Relaxed point defects in HgMgS2 (I-42d)

Each is one defect in a periodic cell, named by the atoms that it adds and removes. Nearby atoms may have rearranged, and its site needn't be the most stable one. Unless it was free, the lattice is the bulk crystal's, which may come from another functional.

One S vacancy (Hg12Mg12S23, charge +2), relaxed in r2SCAN:
47
Lattice="2.886 -8.658 -5.8192 2.886 8.658 -5.8192 8.658 -2.886 5.8192" pbc="T T T"
Hg 5.776 -2.94 -8.825
Mg 8.99 -0.376 -8.334
Hg 5.421 3.218 -8.326
S 4.283 -4.412 -7.298
S 7.163 -1.421 -7.251
S 4.303 1.303 -7.26
Mg 6.117 -5.397 -6.177
Hg 2.944 -2.763 -5.826
Mg 5.79 0 -5.818
Mg 5.758 5.796 -5.79
Hg 8.667 -2.919 -5.714
Hg 8.649 2.858 -5.747
S 12.85 -4.352 -4.375
S 10.211 -1.421 -4.37
S 7.13 1.406 -4.372
S 4.454 4.292 -4.393
S 7.098 -4.373 -4.286
S 4.454 -1.407 -4.346
Hg 2.878 0.056 -2.963
Mg 5.815 2.854 -2.95
Hg 8.582 5.726 -3.007
Hg 8.742 -5.814 -2.888
Mg 5.752 -2.867 -2.918
Mg 11.523 -2.874 -2.94
Hg 8.672 -0.004 -2.866
S 10.04 -9.976 -1.5
S 10.109 -4.21 -1.473
S 1.468 -1.561 -1.504
S 7.209 -1.563 -1.475
S 4.369 1.522 -1.486
S 10.12 1.583 -1.479
S 7.185 4.234 -1.459
S 7.258 -7.292 -1.403
S 4.359 -4.197 -1.406
Hg 11.164 5.434 -0.415
Mg 8.649 -2.891 -0.038
Hg 5.864 0.011 -0.02
Hg 11.464 0.01 0.026
Mg 8.619 2.858 -0.028
Mg 8.694 -8.644 0.05
S 10.055 -7.179 1.421
S 7.32 -4.308 1.434
S 9.96 -1.457 1.438
S 4.203 -1.38 1.405
S 7.338 1.427 1.455
Mg 8.653 -5.768 2.841
Mg 8.661 -0.023 2.896

One S vacancy (Hg12Mg12S23, charge -2), relaxed in r2SCAN:
47
Lattice="2.886 -8.658 -5.8192 2.886 8.658 -5.8192 8.658 -2.886 5.8192" pbc="T T T"
Hg 5.599 -2.701 -8.912
Hg 6.679 1.946 -8.745
Mg 8.605 0.015 -8.561
S 4.287 -4.316 -7.369
S 4.279 1.307 -7.289
S 7.167 -1.422 -7.229
Mg 5.711 -5.758 -6.023
Hg 3.809 -7.693 -5.894
Hg 2.922 2.835 -5.852
Mg 5.7 5.8 -5.856
Hg 8.573 -3.003 -5.785
Mg 5.7 -0.01 -5.848
Mg 11.562 -0.027 -5.737
S 12.906 -4.102 -4.535
S 4.417 -1.487 -4.389
S 10.113 -1.495 -4.357
S 7.082 1.436 -4.413
S 4.383 4.367 -4.356
S 6.984 -4.474 -4.349
Mg 5.756 2.898 -2.984
Hg 8.664 -5.838 -2.854
Mg 5.708 -2.922 -2.893
Mg 11.537 -2.919 -2.923
Hg 2.8 -0.152 -2.89
Hg 8.623 0.026 -2.903
Mg 11.587 2.803 -2.934
S 10.039 -9.939 -1.474
S 4.249 -4.179 -1.457
S 4.341 1.539 -1.545
S 7.18 4.212 -1.498
S 10.074 -4.239 -1.435
S 1.336 -1.578 -1.44
S 7.179 -1.571 -1.45
S 10.069 1.55 -1.449
S 7.219 -7.321 -1.349
Hg 5.712 -5.622 -0.04
Mg 8.636 -2.889 0.026
Hg 5.732 0.019 0.004
Mg 8.707 2.99 -0.007
Hg 11.383 -5.916 0.124
S 7.33 1.49 1.4
S 7.313 -4.329 1.5
S 9.963 -1.44 1.479
S 4.091 -1.339 1.46
S 10.062 -7.406 1.597
Hg 5.754 -2.789 2.942
Mg 8.606 0.015 2.911

One S vacancy (Hg12Mg12S23, charge -1, atomic moments summing to 0.6 μB), relaxed in r2SCAN:
47
Lattice="2.886 -8.658 -5.8192 2.886 8.658 -5.8192 8.658 -2.886 5.8192" pbc="T T T"
Hg 5.641 -2.794 -8.871
Mg 8.574 0.017 -8.631
S 4.272 -4.388 -7.329
S 7.156 -1.373 -7.258
S 4.363 1.323 -7.339
Mg 5.636 -5.806 -5.927
Hg 2.965 2.848 -5.892
Hg 8.59 -2.964 -5.796
Mg 5.714 -0.003 -5.824
Mg 11.548 0.005 -5.781
Hg 3.53 -8.027 -5.616
S 12.969 -4.137 -4.508
S 6.985 -4.452 -4.377
S 4.409 -1.48 -4.385
S 10.144 -1.475 -4.371
S 7.069 1.437 -4.362
S 4.413 4.346 -4.356
Hg 3.526 -6.39 -3.16
Hg 8.655 -5.812 -2.889
Mg 5.716 -2.927 -2.905
Mg 11.566 -2.907 -2.941
Hg 2.809 -0.098 -2.926
Hg 8.639 0.013 -2.89
Mg 5.732 2.886 -2.912
S 4.267 -4.247 -1.482
S 10.091 -4.23 -1.468
S 7.172 -1.574 -1.456
S 4.27 1.537 -1.47
S 10.096 1.553 -1.453
S 7.195 4.228 -1.481
S 10.119 -9.944 -1.435
S 7.173 -7.316 -1.418
S 1.39 -1.529 -1.406
Hg 5.714 -5.669 0.023
Mg 2.86 -2.882 -0.026
Mg 8.645 -2.892 -0.002
Hg 5.746 0.016 0.004
Mg 8.724 2.985 -0.011
Hg 11.397 -5.872 0.089
S 9.991 -1.433 1.424
S 7.337 1.495 1.397
S 7.33 -4.326 1.494
S 4.129 -1.363 1.474
S 10.065 -7.377 1.578
Mg 8.715 -5.817 2.912
Mg 8.623 0.007 2.868
Hg 5.799 -2.795 2.968

One Mg vacancy (Hg12Mg11S24, charge -2), relaxed in r2SCAN:
47
Lattice="2.886 -8.658 -5.8192 2.886 8.658 -5.8192 8.658 -2.886 5.8192" pbc="T T T"
Hg 5.77 0.004 -11.58
Hg 5.9 -2.837 -8.651
Mg 8.626 -0.02 -8.714
Hg 5.654 2.827 -8.63
S 4.325 -4.432 -7.291
S 7.156 -1.238 -7.244
S 4.4 1.221 -7.233
Hg 8.596 -2.759 -5.926
Hg 2.967 2.752 -5.922
Mg 5.77 -5.757 -5.835
Mg 11.526 0.009 -5.819
Mg 5.767 5.746 -5.83
Hg 3.013 -2.82 -5.695
Hg 8.521 2.825 -5.722
S 4.444 -7.185 -4.361
S 7.121 -4.314 -4.391
S 12.871 -4.348 -4.351
S 4.547 -1.363 -4.42
S 10.216 -1.442 -4.356
S 7.006 1.364 -4.425
S 4.427 4.302 -4.386
Mg 5.752 -2.855 -2.955
Hg 2.958 -0.115 -2.992
Hg 8.603 0.119 -2.997
Mg 5.797 2.846 -2.956
Hg 8.634 -5.74 -2.878
Mg 11.566 -2.859 -2.886
Mg 11.539 2.878 -2.909
Hg 8.654 5.742 -2.904
S 10.097 -9.987 -1.456
S 7.195 -7.315 -1.453
S 4.334 -4.209 -1.485
S 7.235 -1.559 -1.472
S 4.316 1.556 -1.467
S 10.122 -4.233 -1.442
S 1.427 -1.55 -1.444
S 10.117 1.544 -1.434
S 7.203 4.201 -1.45
Mg 8.674 -2.881 -0.011
Hg 5.772 -0.007 -0.049
Mg 8.665 2.88 0.003
S 9.991 -7.201 1.435
S 7.329 -4.336 1.434
S 4.215 -1.449 1.447
S 9.988 -1.453 1.469
S 7.31 1.442 1.455
Mg 8.667 0.004 2.902

One interstitial S atom (Hg12Mg12S25, charge -2), loosely relaxed in r2SCAN:
49
Lattice="2.886 -8.658 -5.8192 2.886 8.658 -5.8192 8.658 -2.886 5.8192" pbc="T T T"
Hg 5.777 -3.058 -8.827
Mg 8.615 0.009 -8.722
S 4.503 1.317 -7.513
S 4.275 -4.503 -7.29
S 7.208 -1.422 -7.32
Hg 8.754 -2.915 -5.867
Mg 5.778 -0.051 -5.899
Hg 2.906 8.516 -5.855
Mg 5.739 -5.727 -5.779
Hg 8.478 2.875 -5.794
Mg 5.896 5.654 -5.623
S 4.41 -7.192 -4.363
S 12.85 -4.456 -4.36
S 7.035 -4.206 -4.379
S 4.384 -1.365 -4.424
S 10.184 -1.392 -4.361
S 7.004 1.398 -4.397
S 4.509 4.17 -4.324
S 10.032 -7.123 -4.056
Hg 2.891 -5.499 -3.168
Mg 11.544 -2.902 -3.015
Mg 5.723 -2.746 -2.946
Hg 8.486 -5.606 -2.799
Hg 8.822 0.306 -2.838
Mg 5.854 2.86 -2.825
Hg 8.753 5.641 -2.781
Hg 3.07 0.158 -2.664
S 10.356 2 -1.893
S 7.154 -1.313 -1.604
S 4.303 -4.147 -1.542
S 10.027 -3.987 -1.452
S 7.107 -7.305 -1.42
S 10.052 -10.002 -1.298
S 4.45 1.623 -1.27
S 7.333 4.069 -1.308
S 1.617 -1.686 -1.165
Hg 11.695 -0.147 -0.364
Hg 11.529 -5.641 -0.171
Mg 8.606 -8.565 0.031
Mg 8.708 -2.39 -0.022
Mg 8.849 2.465 0.052
Hg 5.882 -0.032 0.244
S 9.505 0.086 0.577
S 7.076 -4.123 1.093
S 9.93 -6.968 1.339
S 4.258 -1.471 1.606
S 9.48 -2.642 2.249
Mg 8.831 -5.07 2.641
Mg 8.7 -0.256 2.873

One interstitial S atom (Hg12Mg12S25, charge -1, atomic moments summing to 0.7 μB), relaxed in r2SCAN:
49
Lattice="2.886 -8.658 -5.8192 2.886 8.658 -5.8192 8.658 -2.886 5.8192" pbc="T T T"
Hg 5.769 -2.904 -8.756
S 4.453 1.323 -7.448
S 4.302 -4.451 -7.305
S 7.245 -1.374 -7.294
Hg 3.214 3.001 -6.083
Mg 5.797 -0.009 -5.888
Mg 5.74 -5.749 -5.826
Hg 8.745 -2.921 -5.843
Mg 11.454 0.098 -5.773
Hg 8.519 2.894 -5.778
Mg 5.87 5.742 -5.72
S 4.419 -1.43 -4.468
S 4.418 -7.205 -4.397
S 12.851 -4.4 -4.38
S 7.043 -4.252 -4.41
S 7.034 1.415 -4.37
S 10.173 -1.4 -4.347
S 4.525 4.314 -4.305
S 10.066 -7.106 -4.148
Hg 2.896 -5.608 -3.101
Mg 11.536 -2.883 -2.98
Mg 5.716 -2.829 -2.969
Mg 5.746 -8.632 -2.92
Mg 5.842 2.885 -2.852
Hg 8.5 -5.63 -2.833
Hg 3.213 0.002 -2.751
Hg 8.741 0.159 -2.81
Hg 8.715 5.735 -2.788
S 10.266 1.851 -1.753
S 7.118 -1.434 -1.575
S 4.297 -4.174 -1.519
S 10.035 -4.051 -1.455
S 7.116 -7.28 -1.432
S 7.314 4.121 -1.354
S 10.021 -9.93 -1.325
S 1.541 -1.62 -1.289
S 4.438 1.614 -1.33
Hg 11.483 -5.704 -0.162
Hg 11.519 5.72 -0.057
Mg 8.668 -2.574 -0.016
Mg 8.769 2.584 0.059
Hg 5.878 -0.019 0.168
S 9.571 -0.237 0.557
S 7.156 -4.182 1.227
S 9.945 -7.042 1.387
S 4.253 -1.441 1.545
S 9.589 -2.346 2.27
Mg 8.758 -5.309 2.711
Mg 8.652 -0.092 2.895

One interstitial Mg atom (Hg12Mg13S24, charge +2), loosely relaxed in r2SCAN:
49
Lattice="2.886 -8.658 -5.8192 2.886 8.658 -5.8192 8.658 -2.886 5.8192" pbc="T T T"
Hg 5.791 -2.904 -8.287
S 4.385 1.288 -7.323
S 4.248 -4.489 -7.222
S 7.274 -1.285 -7.201
Hg 2.907 -8.389 -5.838
Mg 5.757 -5.771 -5.784
Mg 5.772 0.007 -5.771
Hg 8.7 2.818 -5.815
Hg 8.709 -2.9 -5.735
Mg 2.869 5.751 -5.684
S 12.924 -4.413 -4.415
S 7.099 -4.312 -4.373
S 4.418 -1.471 -4.362
S 4.353 4.36 -4.411
S 4.453 -7.203 -4.309
S 10.264 -1.435 -4.334
S 7.089 1.476 -4.329
Hg 8.523 -0.149 -3.039
Hg 3.008 0.076 -2.969
Mg 5.797 -8.677 -2.921
Hg 8.597 -5.752 -2.885
Hg 2.901 -5.696 -2.888
Mg 5.786 -2.885 -2.908
Mg 11.578 -2.932 -2.929
Mg 5.706 2.898 -2.91
Hg 8.657 5.715 -2.946
S 10.054 -10 -1.508
S 7.217 -7.351 -1.462
S 4.404 -4.262 -1.459
S 10.101 -4.21 -1.49
S 7.137 4.254 -1.501
S 1.412 -1.636 -1.377
S 7.199 -1.543 -1.427
S 4.306 1.563 -1.426
S 10.11 1.588 -1.372
Hg 11.468 -0.324 -0.064
Mg 8.657 -8.662 -0.024
Hg 11.452 -5.735 0.018
Mg 3.057 -2.931 0.001
Mg 8.637 -2.927 -0.027
Hg 5.762 0.007 0.028
Mg 8.451 2.892 -0.023
S 9.99 -7.252 1.443
S 7.319 -4.352 1.437
S 4.242 -1.451 1.467
S 9.929 -1.514 1.505
S 7.265 1.452 1.48
Mg 8.652 -5.798 2.825
Mg 8.612 0.013 2.882

One interstitial Hg atom (Hg13Mg12S24, charge +2), loosely relaxed in r2SCAN:
49
Lattice="2.886 -8.658 -5.8192 2.886 8.658 -5.8192 8.658 -2.886 5.8192" pbc="T T T"
Hg 5.702 -2.668 -8.432
S 4.495 1.24 -7.431
S 4.299 -4.371 -7.247
S 7.335 -1.261 -7.217
Hg 2.893 -8.541 -5.792
Mg 5.739 -5.709 -5.792
Hg 8.655 -2.951 -5.791
Mg 5.857 -0.026 -5.787
Hg 8.623 2.824 -5.799
Hg 2.962 4.381 -5.799
S 12.957 -4.386 -4.434
S 10.286 -1.475 -4.418
S 4.399 -1.402 -4.377
S 4.39 -7.117 -4.322
S 7.073 -4.276 -4.339
S 7.124 1.406 -4.313
S 4.606 4.573 -4.162
Hg 8.595 -0.291 -3.051
Hg 2.968 -5.442 -3.022
Mg 11.594 -2.973 -3.027
Mg 5.775 -8.544 -2.912
Hg 8.623 -5.708 -2.887
Mg 5.74 -2.833 -2.904
Mg 5.795 2.829 -2.889
Hg 2.981 -0.149 -2.658
S 9.943 1.65 -1.618
S 10.135 -9.927 -1.465
S 10.082 -4.101 -1.464
S 7.171 4.295 -1.525
S 7.228 -7.261 -1.447
S 4.352 -4.163 -1.393
S 1.389 -1.604 -1.364
S 7.133 -1.48 -1.424
S 4.279 1.617 -1.442
Mg 8.576 3.006 -0.07
Mg 8.663 -8.621 -0.036
Hg 11.46 -5.708 -0.013
Mg 8.468 -2.937 -0.025
Hg 11.445 -1.47 -0.009
Hg 5.814 0.185 0.047
Mg 3.037 -2.74 0.064
S 9.911 -7.128 1.44
S 7.164 -4.286 1.451
S 4.279 -1.255 1.473
S 7.358 1.587 1.464
S 9.803 -1.652 1.637
Mg 8.594 -5.625 2.828
Hg 5.739 -2.749 2.937
Mg 8.628 0.127 2.912

S in place of one Mg atom (Hg12Mg11S25, charge +2), loosely relaxed in r2SCAN:
48
Lattice="2.886 -8.658 -5.8192 2.886 8.658 -5.8192 8.658 -2.886 5.8192" pbc="T T T"
Hg 5.784 2.783 -8.706
Hg 5.895 -2.803 -8.629
S 4.381 -4.452 -7.287
S 7.459 -1.481 -7.218
S 4.234 1.445 -7.137
Hg 8.798 -3.138 -5.865
Hg 14.387 -2.93 -5.789
Mg 11.564 -0.026 -5.785
Mg 5.745 -5.765 -5.737
S 5.698 0.042 -5.668
S 4.47 -1.106 -4.479
S 6.9 1.245 -4.544
S 10.294 -1.562 -4.38
S 4.464 4.363 -4.379
S 4.425 -7.27 -4.336
S 12.918 -4.403 -4.321
S 7.107 -4.309 -4.342
Mg 5.825 -2.765 -3.001
Mg 5.806 -8.69 -2.909
Hg 8.649 -5.762 -2.91
Mg 11.624 -2.955 -2.865
Mg 5.667 2.843 -2.941
Hg 8.64 5.813 -2.878
Hg 8.898 -0.348 -2.738
Hg 2.618 0.28 -2.662
S 4.302 -4.114 -1.604
S 7.284 4.062 -1.576
S 1.415 -1.57 -1.486
S 10.045 1.561 -1.548
S 10.107 -10.009 -1.436
S 7.245 -7.354 -1.445
S 10.076 -4.183 -1.431
S 7.169 -1.533 -1.414
S 4.317 1.574 -1.389
Hg 5.968 -5.504 -0.383
Hg 11.334 -5.991 -0.27
Mg 2.899 -2.861 -0.03
Mg 8.612 -2.894 0.041
Mg 8.675 2.859 0.01
Hg 5.764 0.043 0.099
Hg 11.431 0.22 0.095
S 7.261 -4.348 1.441
S 4.23 -1.457 1.439
S 9.939 -1.392 1.426
S 10.029 -7.246 1.486
S 7.328 1.473 1.486
Mg 8.647 -5.772 2.848
Mg 8.63 0.011 2.931

S in place of one Mg atom (Hg12Mg11S25, charge +4), relaxed in r2SCAN:
48
Lattice="2.886 -8.658 -5.8192 2.886 8.658 -5.8192 8.658 -2.886 5.8192" pbc="T T T"
Hg 5.474 -3.084 -8.87
Mg 8.565 0.078 -8.627
S 4.318 -4.52 -7.223
S 6.966 -1.205 -6.963
S 4.641 1.205 -7.019
Mg 5.854 -5.812 -5.809
Mg 11.543 -0.052 -5.776
S 5.79 0.011 -5.835
Hg 8.996 -3.295 -5.527
S 4.569 -1.141 -4.694
S 6.991 1.187 -4.697
S 4.447 -7.279 -4.426
S 12.894 -4.351 -4.439
S 7.085 -4.328 -4.324
S 10.34 -1.561 -4.273
S 4.475 4.403 -4.342
Hg 3.272 -5.534 -3.185
Mg 5.867 -2.695 -3.019
Mg 5.695 2.794 -3.004
Hg 8.644 -5.837 -2.91
Mg 11.705 -3.025 -2.808
Hg 2.652 0.302 -2.666
Hg 8.891 -0.397 -2.618
S 4.354 -4.012 -1.551
S 7.193 4.137 -1.583
S 10.059 -4.185 -1.459
S 1.444 -1.56 -1.533
S 10.101 1.527 -1.539
S 10.071 -9.995 -1.45
S 7.215 -7.351 -1.403
S 7.132 -1.517 -1.35
S 4.402 1.512 -1.436
Hg 6.018 -5.454 -0.358
Hg 11.21 -6.014 -0.291
Mg 8.635 2.856 -0.088
Mg 8.593 -2.918 0.038
Mg 2.878 -2.788 -0.011
Hg 5.709 0.004 0.234
Hg 11.358 0.299 0.249
S 9.967 -1.423 1.403
S 9.991 -7.27 1.501
S 7.239 -4.317 1.493
S 7.35 1.481 1.466
S 4.093 -1.406 1.569
Mg 8.647 -5.757 2.85
Hg 5.72 -2.806 2.93
Mg 8.602 -0.032 2.902
Hg 8.641 -2.908 5.711

S in place of one Mg atom (Hg12Mg11S25, charge -2), relaxed in r2SCAN:
48
Lattice="2.886 -8.658 -5.8192 2.886 8.658 -5.8192 8.658 -2.886 5.8192" pbc="T T T"
Hg 5.721 0.051 -11.493
Hg 6.03 -2.842 -8.79
Hg 5.66 2.916 -8.68
S 4.473 -4.595 -7.517
S 7.191 -1.256 -7.301
S 4.439 1.259 -7.278
Hg 3.03 2.879 -6.079
Hg 8.632 -2.736 -5.925
Mg 5.789 -5.677 -5.775
Hg 8.493 2.738 -5.743
S 4.845 -1.651 -5.002
S 4.528 4.293 -4.468
S 4.471 -7.141 -4.354
S 7.173 -4.27 -4.367
S 10.248 -1.418 -4.368
S 7.001 1.307 -4.39
S 12.86 -4.361 -4.31
S 3.589 -1.623 -3.322
Hg 8.6 -5.807 -2.972
Mg 5.755 -2.83 -2.97
Hg 8.683 0.164 -2.984
Mg 5.895 2.908 -2.979
Mg 5.77 -8.662 -2.928
Mg 11.58 -2.835 -2.892
Hg 2.765 0.652 -2.85
S 10.116 -9.962 -1.474
S 7.221 -7.337 -1.463
S 4.42 -4.28 -1.454
S 10.095 -4.236 -1.53
S 7.275 -1.55 -1.531
S 10.182 1.643 -1.52
S 7.267 4.262 -1.469
S 4.455 1.736 -1.356
S 1.355 -1.459 -1.316
Hg 11.669 -5.886 -0.377
Mg 2.936 -2.857 -0.105
Mg 8.655 -2.935 -0.067
Hg 5.779 -0.086 -0.104
Mg 8.675 -8.634 -0.006
Mg 8.706 2.91 -0.031
S 10.073 -7.147 1.332
S 9.899 -1.306 1.262
S 7.347 -4.365 1.394
S 4.25 -1.446 1.426
S 7.304 1.465 1.367
Mg 8.593 0.014 2.809
Mg 8.813 -5.671 2.863
Hg 5.853 -2.909 2.87

S in place of one Mg atom (Hg12Mg11S25, charge +3, atomic moments summing to 0.7 μB), loosely relaxed in r2SCAN:
48
Lattice="2.886 -8.658 -5.8192 2.886 8.658 -5.8192 8.658 -2.886 5.8192" pbc="T T T"
Hg 5.51 -3.165 -9.012
Mg 8.572 0.084 -8.615
S 4.297 1.474 -7.382
S 4.354 -4.498 -7.248
S 7.1 -1.253 -6.89
Mg 5.821 -5.807 -5.771
Mg 11.574 -0.001 -5.782
S 5.941 -0.067 -5.69
Hg 8.892 -3.204 -5.625
S 4.686 -1.214 -4.577
S 7.127 1.163 -4.514
S 4.432 -7.229 -4.358
S 12.876 -4.343 -4.425
S 10.248 -1.489 -4.366
S 4.486 4.323 -4.391
S 7.106 -4.355 -4.312
Hg 2.954 -5.72 -2.976
Mg 5.703 2.77 -2.978
Hg 8.678 -5.831 -2.9
Mg 11.587 -2.941 -2.914
Mg 5.875 -2.792 -2.944
Hg 8.8 -0.269 -2.698
Hg 2.604 0.283 -2.66
S 7.189 4.135 -1.572
S 10.06 -4.159 -1.462
S 4.316 -4.08 -1.55
S 1.435 -1.576 -1.487
S 10.087 1.545 -1.513
S 10.1 -9.994 -1.43
S 7.227 -7.328 -1.407
S 4.362 1.51 -1.416
S 7.162 -1.542 -1.339
Hg 11.33 -5.926 -0.308
Hg 5.993 -5.457 -0.334
Mg 8.631 2.862 -0.065
Mg 2.906 -2.819 0.008
Hg 0.029 0.002 -0.026
Hg 11.552 0.062 -0.038
Mg 8.635 -2.893 0.075
Hg 5.709 -0.02 0.185
S 10.026 -7.172 1.446
S 9.994 -1.382 1.415
S 7.249 -4.303 1.496
S 7.34 1.46 1.462
S 4.101 -1.407 1.584
Mg 8.633 -5.762 2.863
Mg 8.618 -0.019 2.908
Hg 5.734 -2.802 2.956

S in place of one Mg atom (Hg12Mg11S25, charge +1, atomic moments summing to 0.7 μB), relaxed in r2SCAN:
48
Lattice="2.886 -8.658 -5.8192 2.886 8.658 -5.8192 8.658 -2.886 5.8192" pbc="T T T"
Hg 5.855 -2.818 -8.804
Hg 5.745 2.77 -8.76
S 7.274 -1.352 -7.391
S 4.249 1.357 -7.395
S 4.394 -4.407 -7.313
Hg 8.615 -2.906 -6.002
Hg 2.938 2.866 -5.922
Mg 5.759 -5.704 -5.758
Hg 14.387 -2.894 -5.803
Mg 5.783 5.752 -5.82
S 5.72 -0.055 -5.219
S 10.202 -1.504 -4.474
S 4.446 -7.221 -4.409
S 12.856 -4.371 -4.413
S 7.128 -4.264 -4.361
S 4.437 4.286 -4.422
S 6.974 1.175 -4.174
S 4.461 -1.261 -4.12
Mg 5.79 -8.657 -2.973
Hg 8.667 -5.738 -2.963
Mg 11.539 -2.906 -2.992
Mg 5.654 2.883 -2.886
Mg 11.537 2.857 -2.932
Hg 8.609 5.823 -2.86
Mg 5.865 -2.877 -2.84
Hg 8.868 -0.259 -2.776
Hg 2.663 0.209 -2.655
S 10.115 -9.975 -1.466
S 7.249 -7.345 -1.491
S 4.297 -4.216 -1.528
S 10.079 -4.156 -1.463
S 10.076 1.544 -1.497
S 7.217 4.146 -1.528
S 1.411 -1.596 -1.441
S 4.313 1.588 -1.351
S 7.248 -1.58 -1.348
Hg 11.374 -5.925 -0.291
Hg 6.014 -5.541 -0.309
Mg 8.683 -8.65 0.011
Hg 5.794 0.017 0.04
Mg 8.641 2.858 -0.04
Mg 8.684 -2.903 0.107
S 10.034 -7.182 1.434
S 4.236 -1.455 1.417
S 7.283 -4.344 1.492
S 10.011 -1.39 1.454
S 7.337 1.462 1.469
Mg 8.674 0.025 2.91

S in place of one Mg atom (Hg12Mg11S25, charge -1, atomic moments summing to 0.6 μB), relaxed in r2SCAN:
48
Lattice="2.886 -8.658 -5.8192 2.886 8.658 -5.8192 8.658 -2.886 5.8192" pbc="T T T"
Hg 5.714 0.043 -11.523
Hg 6.033 -2.794 -8.79
Hg 5.742 2.86 -8.631
S 4.436 -4.503 -7.427
S 7.244 -1.241 -7.308
S 4.454 1.253 -7.245
Hg 3.022 2.872 -6.087
Hg 8.693 -2.731 -5.943
Mg 5.807 -5.704 -5.786
Hg 8.467 2.757 -5.737
S 5.035 -1.61 -5.241
S 4.491 4.307 -4.461
S 4.472 -7.16 -4.376
S 7.187 -4.273 -4.401
S 6.976 1.294 -4.415
S 12.872 -4.356 -4.328
S 10.255 -1.421 -4.347
S 3.865 -1.558 -3.605
Hg 8.571 -5.794 -2.953
Mg 5.848 -2.846 -2.954
Hg 8.684 0.187 -3.016
Mg 5.837 2.875 -2.994
Mg 5.805 -8.626 -2.929
Mg 11.614 -2.827 -2.886
Hg 2.549 0.554 -2.681
S 10.118 -9.956 -1.47
S 4.421 -4.228 -1.465
S 10.088 -4.189 -1.513
S 7.302 -1.523 -1.517
S 10.164 1.636 -1.491
S 7.233 4.219 -1.482
S 7.226 -7.311 -1.428
S 1.414 -1.458 -1.394
S 4.396 1.638 -1.404
Hg 11.411 -5.99 -0.41
Mg 2.94 -2.866 -0.065
Hg 5.813 -0.1 -0.051
Mg 8.673 -8.641 0.014
Mg 8.633 -2.913 -0.026
Mg 8.68 2.907 -0.02
S 9.912 -1.312 1.307
S 10.056 -7.177 1.416
S 7.313 -4.354 1.405
S 4.246 -1.441 1.44
S 7.293 1.478 1.401
Mg 8.606 0.04 2.834
Mg 8.733 -5.685 2.867
Hg 5.817 -2.908 2.904

S in place of one Hg atom (Hg11Mg12S25, charge +4), loosely relaxed in r2SCAN:
48
Lattice="2.886 -8.658 -5.8192 2.886 8.658 -5.8192 8.658 -2.886 5.8192" pbc="T T T"
Mg 8.704 -0.19 -8.638
Hg 6.094 -3.238 -8.427
Hg 5.366 3.238 -8.403
S 4.267 -4.433 -7.216
S 7.176 -1.364 -7.214
S 4.335 1.325 -7.243
Mg 5.712 -5.836 -5.881
Hg 8.613 2.805 -5.903
Mg 5.775 0.004 -5.767
Hg 8.512 -2.943 -5.654
Mg 11.483 0.083 -5.708
Mg 5.777 5.844 -5.682
S 4.062 -7.522 -4.594
S 13.253 -4.073 -4.638
S 10.189 -1.463 -4.423
S 7.121 1.456 -4.366
S 4.447 4.267 -4.402
S 6.969 -4.459 -4.322
S 4.418 -1.436 -4.326
Hg 8.377 5.412 -3.186
Hg 3.186 0.357 -3.105
Mg 11.577 -2.746 -2.959
Hg 8.656 -0.002 -2.961
Mg 11.364 2.954 -2.985
Hg 8.658 -5.785 -2.941
Mg 5.735 -2.902 -2.893
Mg 5.806 2.86 -2.887
S 10.181 -4.219 -1.629
S 7.23 -7.369 -1.517
S 7.256 -1.577 -1.531
S 10.122 1.551 -1.491
S 4.25 -4.143 -1.401
S 7.153 4.254 -1.386
S 4.415 1.547 -1.348
S 10.391 -10.346 -1.201
S 1.155 -1.17 -1.22
Mg 8.713 -2.927 -0.151
Mg 8.654 2.854 -0.116
S 11.534 -11.534 0
Hg 11.534 -5.588 -0.023
Hg 6.035 -0.015 -0.017
Hg 11.453 -0.027 -0.019
S 7.296 -4.298 1.306
S 9.961 -7.06 1.437
S 9.979 -1.525 1.417
S 4.314 -1.367 1.438
S 7.437 1.478 1.501
Mg 8.812 0.003 2.849

S in place of one Hg atom (Hg11Mg12S25, charge +2), loosely relaxed in r2SCAN:
48
Lattice="2.886 -8.658 -5.8192 2.886 8.658 -5.8192 8.658 -2.886 5.8192" pbc="T T T"
S 5.762 -0.011 -11.582
Mg 8.637 -0.149 -8.736
Hg 5.4 3.183 -8.5
Hg 6.1 -3.186 -8.447
S 4.27 -4.433 -7.288
S 7.213 -1.349 -7.205
S 4.313 1.345 -7.225
Mg 5.686 -5.847 -5.91
Mg 11.412 0.079 -5.852
Hg 2.91 -2.761 -5.839
Mg 5.771 0.018 -5.775
Hg 8.677 2.855 -5.79
Hg 8.64 -2.989 -5.712
S 4.077 -7.502 -4.542
S 13.222 -4.07 -4.545
S 6.987 -4.435 -4.397
S 10.177 -1.43 -4.396
S 4.476 4.266 -4.392
S 4.421 -1.417 -4.339
S 7.138 1.429 -4.35
Hg 8.655 -5.776 -2.954
Mg 5.765 -2.894 -2.941
Mg 11.557 -2.75 -2.935
Hg 8.647 -0.007 -2.862
Mg 5.815 2.85 -2.898
Hg 2.883 -0.019 -2.832
S 7.124 -7.304 -1.578
S 10.147 -4.205 -1.578
S 4.345 -4.266 -1.489
S 7.212 -1.58 -1.468
S 10.16 1.543 -1.472
S 7.219 4.267 -1.471
S 10.033 -9.883 -1.427
S 1.507 -1.64 -1.385
S 4.339 1.542 -1.444
Mg 8.683 -2.92 -0.059
Mg 8.719 2.936 -0.13
Hg 5.881 0.051 -0.012
Mg 2.999 -2.935 0.052
Hg 11.429 -0.04 0.094
S 9.946 -7.136 1.359
S 7.316 -4.301 1.433
S 4.283 -1.409 1.425
S 7.419 1.553 1.408
S 9.957 -1.518 1.499
Mg 8.643 -5.728 2.882
Hg 5.814 -2.846 2.922
Mg 8.631 0.013 2.857
